Relaxed structures from a DFT study of gaseous TaCl4(OiPr); name: tetrachloro(isopropoxo)tantalum

They can include metastable forms and fragments. An ion may have rearranged or come apart. Learned potentials proposed many of the starting structures.

The neutral form of TaCl4(OiPr) (3 C, 4 Cl, 7 H, 1 O and 1 Ta atoms, singlet), relaxed in ωB97X-D3(BJ):
16
pbc="F F F"
Ta 1.282 -1.722 0.932
Cl 2.331 0.079 2.004
Cl 0.603 -2.475 2.992
Cl 0.346 -3.614 -0.05
Cl 3.265 -2.166 -0.137
C -0.029 1.109 -1.608
C -0.29 0.781 -0.149
C -1.75 0.869 0.259
O 0.162 -0.566 0.096
H 1.039 0.998 -1.847
H -0.323 2.15 -1.812
H -0.612 0.445 -2.265
H 0.331 1.417 0.505
H -2.11 1.901 0.128
H -2.366 0.202 -0.363
H -1.878 0.589 1.315

The cation of TaCl4(OiPr) (3 C, 4 Cl, 7 H, 1 O and 1 Ta atoms, charge +1, doublet), relaxed in ωB97X-D3(BJ):
16
pbc="F F F"
Ta 1.197 -1.803 0.505
Cl 1.79 -2.074 2.84
Cl -0.573 -3.15 0.803
Cl 1.803 -2.385 -1.575
Cl 3.528 -1.487 1.096
C -0.135 1.228 -1.483
C -0.266 1.033 0.012
C -1.673 0.806 0.52
O 0.529 -0.172 0.368
H 0.918 1.327 -1.785
H -0.658 2.155 -1.765
H -0.598 0.393 -2.032
H 0.241 1.834 0.57
H -2.268 1.711 0.325
H -2.151 -0.037 -0.003
H -1.684 0.62 1.604

The anion of TaCl4(OiPr) (3 C, 4 Cl, 7 H, 1 O and 1 Ta atoms, charge -1, doublet), relaxed in ωB97X-D3(BJ):
16
pbc="F F F"
Ta 1.275 -1.819 0.608
Cl 2.034 -0.071 2.127
Cl 1.018 -3.272 2.453
Cl 0.573 -3.592 -0.883
Cl 3.356 -1.706 -0.501
C 0.328 1.486 -0.826
C -0.535 0.66 0.12
C -2.019 0.72 -0.22
O -0.118 -0.693 0.073
H 1.386 1.41 -0.53
H 0.031 2.547 -0.795
H 0.222 1.117 -1.859
H -0.372 1.017 1.153
H -2.39 1.755 -0.148
H -2.191 0.352 -1.245
H -2.597 0.09 0.473
